Relaxed structures: Pnma BaCu2S2(001) on P-3m1 SrMg2Sb2(0001)

2 cells of BaCu2S2(001) on 4 of SrMg2Sb2(0001), with [010] along [1-100]; the film is strained by +2.6% and +2.0% in the plane and −1.3% along its normal. The learned potential PET-MAD placed the film on the substrate, for up to three pairs of terminations. DFT then relaxed up to 6 Å on each side of the interface, with the rest of the substrate held and the rest of the film rigid, and the same atoms of each slab alone.

The interface (20 Ba, 40 Cu, 24 Mg, 40 S, 24 Sb and 12 Sr atoms), relaxed in r2SCAN+rVV10:
160
Lattice="0 8.1642 0 -9.4272 0 0 0 0 60.48" pbc="T T F"
Mg -7.074 1.365 6.734
Mg -2.361 1.365 6.734
Mg -4.717 5.447 6.734
Mg -0.004 5.447 6.734
Sb -4.715 2.724 7.289
Sb -0.002 2.724 7.289
Sb -7.072 6.806 7.289
Sb -2.359 6.806 7.289
Sr -9.425 0.002 9.396
Sr -4.711 0.002 9.396
Sr -7.068 4.084 9.396
Sr -2.354 4.084 9.396
Sb -7.07 1.361 11.386
Sb -2.357 1.361 11.386
Sb -4.714 5.443 11.386
Sb 0 5.443 11.386
Mg -4.714 2.721 12.283
Mg 0 2.721 12.283
Mg -7.07 6.803 12.283
Mg -2.357 6.803 12.283
Mg -7.07 1.361 14.287
Mg -2.357 1.361 14.287
Mg -4.714 5.443 14.287
Mg 0 5.443 14.287
Sb -4.714 2.721 15.183
Sb 0 2.721 15.183
Sb -7.07 6.803 15.183
Sb -2.357 6.803 15.183
Sr -4.714 0 17.197
Sr 0 0 17.197
Sr -7.07 4.082 17.197
Sr -2.357 4.082 17.197
Sb -7.07 1.361 19.211
Sb -2.357 1.361 19.211
Sb -4.714 5.443 19.211
Sb 0 5.443 19.211
Mg -4.714 2.721 20.107
Mg 0 2.721 20.107
Mg -7.07 6.803 20.107
Mg -2.357 6.803 20.107
Mg -7.07 1.361 22.111
Mg -2.357 1.361 22.111
Mg -4.714 5.443 22.111
Mg 0 5.443 22.111
Sb -4.714 2.721 23.008
Sb 0 2.721 23.008
Sb -7.07 6.803 23.008
Sb -2.357 6.803 23.008
Sr -7.121 4.112 24.891
Sr -0.015 0.021 25.044
Sr -4.606 8.136 25
Sr -2.397 4.068 25.068
Sb -6.883 1.436 26.658
Sb -4.894 5.365 26.84
Sb -0.319 5.571 27.193
Sb -2.098 1.243 27.465
Mg -7.211 6.985 27.792
Mg -9.036 2.775 27.928
Mg -4.519 2.673 27.973
Mg -2.969 6.622 28.327
Cu -0.586 7.564 29.056
Cu -6.677 1.797 29.224
Cu -5.859 5.002 29.155
Cu -0.551 4.855 29.675
S -7.721 3.943 29.831
S -7.878 8.11 29.872
Cu -2.512 0.831 30.01
S -4.645 2.093 30.444
S -4.504 6.221 30.593
Cu -2.116 6.35 30.826
Cu -5.513 0.063 31.096
Cu -5.337 4.118 31.398
S -1.454 4.322 31.815
S -1.585 0.078 31.979
Ba -8.507 2.034 31.986
Ba -8.212 6.121 32.035
Ba -3.526 2.171 33.341
S -6.205 0.124 33.552
S -6.187 4.154 33.572
Ba -3.674 6.266 33.554
Cu -0.815 4.272 34.095
Cu -0.867 0.133 34.235
Cu -6.831 2.162 34.83
Cu -6.831 6.244 34.83
S -9.269 2.202 34.861
S -9.269 6.284 34.861
S -2.792 0.132 35.691
Cu -5.227 0.175 35.721
S -2.792 4.214 35.691
Cu -5.227 4.257 35.721
Cu -1.858 2.154 36.422
Cu -1.858 6.237 36.422
S -5.848 2.184 36.975
S -5.848 6.267 36.975
Ba -8.471 0.133 37.059
Ba -8.471 4.215 37.059
Ba -3.757 0.138 38.587
Ba -3.757 4.22 38.587
S -1.134 2.179 38.67
S -1.134 6.261 38.67
Cu -6.573 2.162 39.225
Cu -6.573 6.244 39.225
Cu -0.515 0.175 39.923
Cu -0.515 4.257 39.923
S -7.508 0.137 39.954
S -7.508 4.218 39.954
S -4.555 2.203 40.784
Cu -2.115 2.17 40.815
S -4.555 6.285 40.784
Cu -2.115 6.252 40.815
Cu -5.487 0.178 41.515
Cu -5.487 4.26 41.515
S -1.5 0.156 42.065
S -1.5 4.238 42.065
Ba -8.302 2.203 42.154
Ba -8.302 6.285 42.154
Ba -3.588 2.197 43.678
Ba -3.588 6.279 43.678
S -6.212 0.154 43.767
S -6.212 4.236 43.767
Cu -0.777 0.176 44.319
Cu -0.777 4.258 44.319
S -9.269 2.202 45.047
Cu -6.831 2.162 45.016
Cu -6.831 6.244 45.016
S -9.269 6.284 45.047
S -2.792 0.132 45.877
Cu -5.227 0.175 45.908
S -2.792 4.214 45.877
Cu -5.227 4.257 45.908
Cu -1.858 2.154 46.608
Cu -1.858 6.237 46.608
Ba -8.471 0.133 47.245
S -5.848 2.184 47.161
Ba -8.471 4.215 47.245
S -5.848 6.267 47.161
Ba -3.699 0.133 48.739
Ba -3.699 4.215 48.739
S -1.107 2.178 48.846
S -1.107 6.26 48.846
Cu -6.612 2.177 49.382
Cu -6.612 6.259 49.382
Cu -0.554 0.145 50.135
Cu -0.554 4.227 50.135
S -7.541 0.136 50.155
S -7.541 4.218 50.155
S -4.506 2.175 50.854
S -4.506 6.257 50.854
Cu -2.069 2.171 51.019
Cu -2.069 6.253 51.019
Cu -5.557 0.133 51.558
Cu -5.557 4.215 51.558
S -1.468 0.133 52.308
S -1.468 4.215 52.308
Ba -8.217 2.176 52.452
Ba -8.217 6.259 52.452
Ba -3.868 2.177 53.676
Ba -3.868 6.259 53.676
S -6.132 0.132 53.768
S -6.132 4.214 53.768

The strained slab of Pnma BaCu2S2(001) alone (20 Ba, 40 Cu and 40 S atoms), relaxed in r2SCAN+rVV10:
100
Lattice="0 8.1642 0 -9.4272 0 0 0 0 38.4" pbc="T T F"
S -7.54 0.161 7.05
Cu -6.439 2.204 7.023
S -7.539 4.243 7.05
Cu -6.439 6.286 7.023
Cu -0.166 0.158 7.749
Cu -0.166 4.24 7.749
Cu -5.147 0.164 7.928
Cu -5.147 4.246 7.928
S -4.287 2.205 7.984
S -4.287 6.287 7.984
Cu -2.016 2.212 8.49
Cu -2.016 6.294 8.49
S -1.472 0.17 9.478
S -1.472 4.252 9.478
Ba -8.06 2.198 9.641
Ba -8.06 6.28 9.641
Ba -3.747 2.198 11.096
Ba -3.747 6.28 11.096
S -6.245 0.145 11.3
S -6.245 4.227 11.3
Cu -0.766 0.174 11.73
Cu -0.766 4.256 11.73
S -9.291 2.216 12.5
Cu -6.853 2.176 12.469
S -9.291 6.298 12.5
Cu -6.853 6.258 12.469
S -2.815 0.146 13.329
S -2.815 4.228 13.329
Cu -5.25 0.189 13.36
Cu -5.25 4.271 13.36
Cu -1.881 2.168 14.061
Cu -1.881 6.25 14.061
S -5.871 2.198 14.613
S -5.871 6.28 14.613
Ba -8.493 0.147 14.697
Ba -8.493 4.229 14.697
Ba -3.779 0.152 16.226
Ba -3.779 4.234 16.226
S -1.157 2.193 16.308
S -1.157 6.275 16.308
Cu -6.595 2.175 16.863
Cu -6.595 6.258 16.863
S -7.53 0.15 17.593
Cu -0.537 0.189 17.561
S -7.53 4.232 17.593
Cu -0.537 4.271 17.561
S -4.577 2.216 18.422
S -4.577 6.299 18.422
Cu -2.137 2.184 18.453
Cu -2.137 6.266 18.453
Cu -5.509 0.192 19.153
Cu -5.509 4.274 19.153
S -1.523 0.17 19.704
S -1.523 4.252 19.704
Ba -8.324 2.217 19.793
Ba -8.324 6.299 19.793
Ba -3.611 2.211 21.317
Ba -3.611 6.293 21.317
S -6.234 0.168 21.405
S -6.234 4.25 21.405
Cu -0.799 0.19 21.957
Cu -0.799 4.272 21.957
S -9.291 2.216 22.686
Cu -6.853 2.176 22.655
S -9.291 6.298 22.686
Cu -6.853 6.258 22.655
S -2.815 0.146 23.516
Cu -5.25 0.189 23.546
S -2.815 4.228 23.516
Cu -5.25 4.271 23.546
Cu -1.881 2.168 24.247
Cu -1.881 6.25 24.247
S -5.871 2.198 24.799
S -5.871 6.28 24.799
Ba -8.493 0.147 24.884
Ba -8.493 4.229 24.884
Ba -3.721 0.147 26.378
Ba -3.721 4.229 26.378
S -1.129 2.191 26.485
S -1.129 6.274 26.485
Cu -6.635 2.191 27.02
Cu -6.635 6.273 27.02
S -7.563 0.15 27.794
Cu -0.577 0.159 27.773
S -7.563 4.232 27.794
Cu -0.577 4.241 27.773
S -4.529 2.189 28.492
S -4.529 6.271 28.492
Cu -2.092 2.185 28.657
Cu -2.092 6.267 28.657
Cu -5.58 0.147 29.197
Cu -5.58 4.229 29.197
S -1.491 0.147 29.947
S -1.491 4.229 29.947
Ba -8.239 2.19 30.091
Ba -8.239 6.272 30.091
Ba -3.891 2.191 31.314
Ba -3.891 6.273 31.314
S -6.155 0.146 31.407
S -6.155 4.228 31.407

The interface (20 Ba, 40 Cu, 24 Mg, 40 S, 24 Sb and 12 Sr atoms), relaxed in r2SCAN+rVV10:
160
Lattice="0 8.1642 0 -9.4272 0 0 0 0 60.48" pbc="T T F"
Mg -7.074 1.365 6.862
Mg -2.361 1.365 6.862
Mg -4.717 5.447 6.862
Mg -0.004 5.447 6.862
Sb -4.715 2.724 7.417
Sb -0.002 2.724 7.417
Sb -7.072 6.806 7.417
Sb -2.359 6.806 7.417
Sr -9.425 0.002 9.524
Sr -4.711 0.002 9.524
Sr -7.068 4.084 9.524
Sr -2.354 4.084 9.524
Sb -7.07 1.361 11.514
Sb -2.357 1.361 11.514
Sb -4.714 5.443 11.514
Sb 0 5.443 11.514
Mg -4.714 2.721 12.411
Mg 0 2.721 12.411
Mg -7.07 6.803 12.411
Mg -2.357 6.803 12.411
Mg -7.07 1.361 14.415
Mg -2.357 1.361 14.415
Mg -4.714 5.443 14.415
Mg 0 5.443 14.415
Sb -4.714 2.721 15.311
Sb 0 2.721 15.311
Sb -7.07 6.803 15.311
Sb -2.357 6.803 15.311
Sr -4.714 0 17.325
Sr 0 0 17.325
Sr -7.07 4.082 17.325
Sr -2.357 4.082 17.325
Sb -7.07 1.361 19.339
Sb -2.357 1.361 19.339
Sb -4.714 5.443 19.339
Sb 0 5.443 19.339
Mg -4.714 2.721 20.235
Mg 0 2.721 20.235
Mg -7.07 6.803 20.235
Mg -2.357 6.803 20.235
Mg -7.07 1.361 22.239
Mg -2.357 1.361 22.239
Mg -4.714 5.443 22.239
Mg 0 5.443 22.239
Sb -4.714 2.721 23.136
Sb 0 2.721 23.136
Sb -7.07 6.803 23.136
Sb -2.357 6.803 23.136
Sr -0.017 0.013 25.064
Sr -7.066 4.091 25.145
Sr -4.764 0.008 25.151
Sr -2.315 4.013 25.157
Sb -7.253 1.24 27.072
Sb -4.614 5.437 27.075
Sb -9.315 5.467 27.234
Sb -2.386 1.483 27.444
Mg -2.227 6.854 27.495
Mg -5.046 2.663 27.874
Mg -9.331 2.818 28.325
Mg -6.905 6.748 28.303
Cu -7.564 1.036 29.68
Cu -9.285 6.02 29.782
Ba -3.268 4.268 30.231
S -5.8 2.397 30.299
Ba -3.831 0.079 30.418
Cu -7.14 4.243 30.425
S -5.994 6.135 30.521
Cu -0.603 1.776 30.759
S -9.307 3.946 30.909
S -9.009 7.996 30.898
S -2.401 2.129 32.222
S -2.371 6.247 32.235
Cu -4.891 2.229 32.417
Cu -4.835 6.156 32.51
Cu -1.438 0.09 32.908
Cu -1.424 4.21 32.964
Ba -7.98 6.202 33.345
S -5.404 0.132 33.493
Ba -7.97 2.091 33.45
S -5.421 4.173 33.554
Ba -3.269 2.139 35.076
Ba -3.269 6.221 35.076
S -0.646 0.098 35.159
S -0.646 4.18 35.159
Cu -6.084 0.115 35.714
Cu -6.084 4.197 35.714
S -7.02 2.14 36.444
Cu -0.026 2.102 36.412
S -7.02 6.223 36.444
Cu -0.026 6.184 36.412
S -4.066 0.074 37.273
Cu -1.626 0.107 37.304
S -4.066 4.156 37.273
Cu -1.626 4.189 37.304
Cu -4.998 2.099 38.004
Cu -4.998 6.181 38.004
Ba -7.813 0.074 38.644
S -1.012 2.121 38.554
Ba -7.813 4.156 38.644
S -1.012 6.203 38.554
Ba -3.1 0.08 40.167
Ba -3.1 4.162 40.167
S -5.723 2.123 40.256
S -5.723 6.205 40.256
Cu -0.288 2.1 40.808
Cu -0.288 6.183 40.808
S -8.78 0.075 41.537
Cu -6.342 0.115 41.505
S -8.78 4.157 41.537
Cu -6.342 4.197 41.505
Cu -4.739 2.102 42.397
S -2.304 2.145 42.366
Cu -4.739 6.184 42.397
S -2.304 6.227 42.366
Cu -1.37 0.122 43.097
Cu -1.37 4.205 43.097
S -5.36 0.092 43.65
Ba -7.982 2.143 43.734
S -5.36 4.174 43.65
Ba -7.982 6.226 43.734
S -0.646 0.098 45.345
Ba -3.269 2.139 45.263
S -0.646 4.18 45.345
Ba -3.269 6.221 45.263
Cu -6.084 0.115 45.9
Cu -6.084 4.197 45.9
S -7.02 2.14 46.63
Cu -0.026 2.102 46.598
S -7.02 6.223 46.63
Cu -0.026 6.184 46.598
S -4.066 0.074 47.459
Cu -1.626 0.107 47.49
S -4.066 4.156 47.459
Cu -1.626 4.189 47.49
Cu -4.998 2.099 48.19
Cu -4.998 6.181 48.19
S -1.012 2.121 48.741
S -1.012 6.203 48.741
Ba -7.813 0.074 48.83
Ba -7.813 4.156 48.83
Ba -3.179 0.074 50.408
S -5.702 2.114 50.378
Ba -3.179 4.156 50.408
S -5.702 6.197 50.378
Cu -0.317 2.112 50.971
Cu -0.317 6.194 50.971
Cu -6.149 0.072 51.529
Cu -6.149 4.155 51.529
S -8.637 0.07 51.693
S -8.637 4.152 51.693
Cu -1.175 0.079 52.849
S -2.096 2.118 52.823
Cu -1.175 4.161 52.849
S -2.096 6.2 52.823
Cu -4.278 2.112 53.375
Cu -4.278 6.194 53.375
S -5.288 0.07 53.676
Ba -7.554 2.112 53.663
S -5.288 4.152 53.676
Ba -7.554 6.194 53.663

The strained slab of Pnma BaCu2S2(001) alone (20 Ba, 40 Cu and 40 S atoms), relaxed in r2SCAN+rVV10:
100
Lattice="0 8.1642 0 -9.4272 0 0 0 0 38.4" pbc="T T F"
Ba -3.592 0.082 7.494
S -5.869 2.122 7.477
Ba -3.592 4.164 7.495
S -5.869 6.204 7.477
Cu -6.852 0.082 7.765
Cu -6.852 4.164 7.767
S -9.046 0.078 8.306
Cu -0.519 2.118 8.328
S -9.046 4.16 8.306
Cu -0.519 6.2 8.328
S -2.497 2.124 9.445
S -2.497 6.206 9.445
Cu -4.959 2.122 9.605
Cu -4.96 6.204 9.605
Cu -1.35 0.083 10.158
Cu -1.348 4.165 10.157
Ba -7.917 2.123 10.731
Ba -7.917 6.205 10.731
S -5.395 0.081 10.767
S -5.395 4.163 10.767
Ba -3.291 2.119 12.322
Ba -3.291 6.201 12.322
S -0.668 0.078 12.405
S -0.668 4.16 12.405
Cu -6.107 0.095 12.96
Cu -6.107 4.177 12.96
S -7.042 2.12 13.689
Cu -0.049 2.082 13.658
S -7.042 6.202 13.689
Cu -0.049 6.164 13.658
S -4.089 0.054 14.519
Cu -1.648 0.087 14.549
S -4.089 4.136 14.519
Cu -1.648 4.169 14.549
Cu -5.021 2.079 15.249
Cu -5.021 6.161 15.249
S -1.034 2.101 15.8
S -1.034 6.183 15.8
Ba -7.835 0.054 15.889
Ba -7.835 4.136 15.889
Ba -3.122 0.06 17.413
Ba -3.122 4.142 17.413
S -5.745 2.103 17.502
S -5.745 6.185 17.502
Cu -0.31 2.08 18.054
Cu -0.31 6.163 18.054
S -8.803 0.055 18.782
Cu -6.365 0.095 18.751
S -8.803 4.137 18.782
Cu -6.365 4.177 18.751
Cu -4.761 2.082 19.642
S -2.326 2.125 19.612
Cu -4.761 6.164 19.642
S -2.326 6.207 19.612
Cu -1.392 0.102 20.343
Cu -1.392 4.184 20.343
S -5.382 0.072 20.896
S -5.382 4.154 20.896
Ba -8.005 2.123 20.98
Ba -8.005 6.206 20.98
Ba -3.291 2.119 22.508
Ba -3.291 6.201 22.508
S -0.668 0.078 22.591
S -0.668 4.16 22.591
Cu -6.107 0.095 23.146
Cu -6.107 4.177 23.146
Cu -0.049 2.082 23.844
Cu -0.049 6.164 23.844
S -7.042 2.12 23.875
S -7.042 6.202 23.875
S -4.089 0.054 24.705
Cu -1.648 0.087 24.735
S -4.089 4.136 24.705
Cu -1.648 4.169 24.735
Cu -5.021 2.079 25.436
Cu -5.021 6.161 25.436
S -1.034 2.101 25.986
S -1.034 6.183 25.986
Ba -7.835 0.054 26.075
Ba -7.835 4.136 26.075
S -5.725 2.094 27.624
S -5.725 6.177 27.624
Ba -3.202 0.054 27.654
Ba -3.202 4.136 27.654
Cu -0.339 2.092 28.216
Cu -0.339 6.174 28.216
Cu -6.172 0.053 28.774
Cu -6.172 4.135 28.774
S -8.66 0.05 28.939
S -8.66 4.132 28.939
Cu -1.197 0.059 30.095
S -2.119 2.098 30.069
Cu -1.197 4.141 30.095
S -2.119 6.18 30.069
Cu -4.3 2.092 30.62
Cu -4.3 6.174 30.62
S -5.311 0.05 30.921
Ba -7.577 2.092 30.909
S -5.311 4.132 30.921
Ba -7.577 6.174 30.909

The interface (20 Ba, 40 Cu, 24 Mg, 40 S, 24 Sb and 12 Sr atoms), relaxed in r2SCAN+rVV10:
160
Lattice="0 8.1642 0 -9.4272 0 0 0 0 61.44" pbc="T T F"
Mg -7.074 1.365 6.733
Mg -2.361 1.365 6.733
Mg -4.717 5.447 6.733
Mg -0.004 5.447 6.733
Sb -4.715 2.724 7.288
Sb -0.002 2.724 7.288
Sb -7.072 6.806 7.288
Sb -2.359 6.806 7.288
Sr -9.425 0.002 9.395
Sr -4.711 0.002 9.395
Sr -7.068 4.084 9.395
Sr -2.354 4.084 9.395
Sb -7.07 1.361 11.386
Sb -2.357 1.361 11.386
Sb -4.714 5.443 11.386
Sb 0 5.443 11.386
Mg -4.714 2.721 12.282
Mg 0 2.721 12.282
Mg -7.07 6.803 12.282
Mg -2.357 6.803 12.282
Mg -7.07 1.361 14.286
Mg -2.357 1.361 14.286
Mg -4.714 5.443 14.286
Mg 0 5.443 14.286
Sb -4.714 2.721 15.182
Sb 0 2.721 15.182
Sb -7.07 6.803 15.182
Sb -2.357 6.803 15.182
Sr -4.714 0 17.196
Sr 0 0 17.196
Sr -7.07 4.082 17.196
Sr -2.357 4.082 17.196
Sb -7.07 1.361 19.21
Sb -2.357 1.361 19.21
Sb -4.714 5.443 19.21
Sb 0 5.443 19.21
Mg -4.714 2.721 20.106
Mg 0 2.721 20.106
Mg -7.07 6.803 20.106
Mg -2.357 6.803 20.106
Mg -7.07 1.361 22.11
Mg -2.357 1.361 22.11
Mg -4.714 5.443 22.11
Mg 0 5.443 22.11
Sb -4.714 2.721 23.007
Sb 0 2.721 23.007
Sb -7.07 6.803 23.007
Sb -2.357 6.803 23.007
Sr -7.155 4.13 25.013
Sr -2.311 4.083 24.977
Sr -4.702 8.125 24.967
Sr -0.015 0.028 25.059
Sb -6.969 1.357 26.912
Sb -0.135 5.396 27.023
Sb -4.843 5.548 27.12
Mg -4.615 2.77 27.28
Sb -2.212 1.411 27.447
Mg -2.412 6.802 27.744
Mg -7.423 6.893 27.931
Mg -9.089 2.801 28.133
Ba -5.538 0.834 30.342
S -7.904 6.994 30.341
S -8.086 2.9 30.387
Ba -5.591 4.857 30.483
Ba -0.767 0.874 31.593
Ba -0.697 4.97 31.621
S -3.376 6.963 31.814
S -3.378 2.914 31.856
Cu -7.475 2.89 32.622
Cu -7.388 7.015 32.575
Cu -3.902 0.908 33.124
Cu -3.864 4.968 33.141
S -6.36 0.884 33.218
S -6.416 4.952 33.287
S -9.423 7.012 33.916
Cu -2.427 2.93 33.979
S -0.028 2.917 33.951
Cu -2.425 7.04 33.951
Cu -8.421 0.885 34.649
Cu -8.43 4.96 34.676
S -2.953 0.871 35.277
S -2.95 4.968 35.286
Ba -5.556 2.914 35.376
Ba -5.561 7.009 35.375
Ba -0.89 2.925 36.87
Ba -0.89 7.007 36.87
S -7.694 0.883 36.952
S -7.694 4.965 36.952
Cu -3.705 0.866 37.507
Cu -3.705 4.948 37.507
S -4.641 2.923 38.237
Cu -7.074 2.961 38.205
Cu -7.074 7.043 38.205
S -4.641 7.005 38.237
Cu -8.674 0.874 39.097
S -1.688 0.907 39.066
Cu -8.674 4.956 39.097
S -1.688 4.989 39.066
Cu -2.619 2.964 39.797
Cu -2.619 7.046 39.797
S -8.06 2.942 40.348
S -8.06 7.024 40.348
Ba -5.434 0.907 40.437
Ba -5.434 4.989 40.437
Ba -0.721 0.901 41.961
S -3.344 2.941 42.049
Ba -0.721 4.984 41.961
S -3.344 7.023 42.049
Cu -7.336 2.963 42.601
Cu -7.336 7.045 42.601
S -6.402 0.906 43.33
Cu -3.963 0.867 43.299
Cu -3.963 4.949 43.299
S -6.402 4.988 43.33
S -9.352 2.918 44.16
Cu -2.36 2.961 44.19
S -9.352 7 44.16
Cu -2.36 7.043 44.19
Cu -8.418 0.859 44.891
Cu -8.418 4.941 44.891
S -2.981 0.889 45.443
S -2.981 4.971 45.443
Ba -5.603 2.92 45.527
Ba -5.603 7.002 45.527
S -7.694 0.883 47.139
Ba -0.89 2.925 47.056
S -7.694 4.965 47.139
Ba -0.89 7.007 47.056
Cu -3.705 0.866 47.694
Cu -3.705 4.948 47.694
S -4.641 2.923 48.423
Cu -7.074 2.961 48.391
Cu -7.074 7.043 48.391
S -4.641 7.005 48.423
Cu -8.674 0.874 49.283
S -1.688 0.907 49.252
Cu -8.674 4.956 49.283
S -1.688 4.989 49.252
Cu -2.619 2.964 49.983
Cu -2.619 7.046 49.983
S -8.053 2.921 50.467
S -8.053 7.003 50.467
Ba -5.574 0.889 50.64
Ba -5.574 4.971 50.64
Ba -0.472 0.893 52.07
Ba -0.472 4.975 52.07
S -3.284 2.94 52.28
S -3.284 7.022 52.28
Cu -3.84 0.899 53.213
Cu -3.84 4.981 53.213
S -6.102 0.891 53.761
Cu -6.971 2.932 53.818
S -6.102 4.973 53.761
Cu -6.971 7.014 53.818
Cu -1.96 2.938 53.984
Cu -1.96 7.02 53.984
Cu -8.271 0.888 54.694
S -9.367 2.929 54.747
Cu -8.271 4.97 54.694
S -9.367 7.011 54.747

The strained slab of Pnma BaCu2S2(001) alone (20 Ba, 40 Cu and 40 S atoms), relaxed in r2SCAN+rVV10:
100
Lattice="0 8.1642 0 -9.4272 0 0 0 0 38.4" pbc="T T F"
S -8.028 2.934 6.993
S -8.028 7.016 6.993
Ba -5.777 0.893 7.099
Ba -5.777 4.975 7.099
Ba -0.687 0.892 8.311
Ba -0.687 4.975 8.31
S -3.41 2.934 8.449
S -3.41 7.016 8.449
Cu -7.483 2.934 9.22
Cu -7.483 7.016 9.22
Cu -3.899 0.887 9.739
Cu -3.9 4.969 9.738
S -6.417 0.892 9.918
S -6.417 4.974 9.918
Cu -2.457 2.931 10.601
S -0.03 2.934 10.613
Cu -2.457 7.012 10.601
S -0.03 7.016 10.613
Cu -8.445 0.894 11.336
Cu -8.445 4.976 11.336
S -2.992 0.896 11.918
S -2.992 4.978 11.918
Ba -5.58 2.933 12.026
Ba -5.58 7.015 12.026
Ba -0.925 2.942 13.525
Ba -0.925 7.024 13.525
S -7.73 0.901 13.608
S -7.73 4.983 13.608
Cu -3.741 0.883 14.163
Cu -3.741 4.965 14.163
S -4.676 2.94 14.892
Cu -7.11 2.979 14.861
S -4.676 7.022 14.892
Cu -7.11 7.061 14.861
S -1.723 0.924 15.722
S -1.723 5.006 15.722
Cu -8.71 0.892 15.752
Cu -8.71 4.974 15.752
Cu -2.655 2.982 16.452
Cu -2.655 7.064 16.452
S -8.096 2.96 17.003
S -8.096 7.042 17.003
Ba -5.47 0.925 17.092
Ba -5.47 5.007 17.092
Ba -0.757 0.919 18.616
Ba -0.757 5.001 18.616
S -3.38 2.958 18.704
S -3.38 7.04 18.704
Cu -7.372 2.98 19.256
Cu -7.372 7.062 19.256
S -6.438 0.924 19.985
Cu -3.999 0.884 19.954
S -6.438 5.006 19.985
Cu -3.999 4.966 19.954
S -9.388 2.936 20.815
Cu -2.396 2.979 20.845
S -9.388 7.018 20.815
Cu -2.396 7.061 20.845
Cu -8.454 0.876 21.546
Cu -8.454 4.958 21.546
S -3.017 0.906 22.098
S -3.017 4.988 22.098
Ba -5.639 2.937 22.183
Ba -5.639 7.019 22.183
Ba -0.925 2.942 23.711
Ba -0.925 7.024 23.711
S -7.73 0.901 23.794
S -7.73 4.983 23.794
Cu -3.741 0.883 24.349
Cu -3.741 4.965 24.349
Cu -7.11 2.979 25.047
Cu -7.11 7.061 25.047
S -4.676 2.94 25.078
S -4.676 7.022 25.078
Cu -8.71 0.892 25.938
S -1.723 0.924 25.908
Cu -8.71 4.974 25.938
S -1.723 5.006 25.908
Cu -2.655 2.982 26.639
Cu -2.655 7.064 26.639
S -8.088 2.939 27.122
S -8.088 7.021 27.122
Ba -5.61 0.906 27.295
Ba -5.61 4.989 27.295
Ba -0.508 0.91 28.726
Ba -0.508 4.992 28.726
S -3.32 2.958 28.935
S -3.32 7.04 28.935
Cu -3.876 0.916 29.868
Cu -3.876 4.999 29.868
S -6.138 0.908 30.417
S -6.138 4.99 30.417
Cu -7.006 2.95 30.473
Cu -7.006 7.032 30.473
Cu -1.996 2.955 30.64
Cu -1.996 7.037 30.64
Cu -8.307 0.906 31.349
Cu -8.307 4.988 31.349
S -9.402 2.947 31.402
S -9.402 7.029 31.402
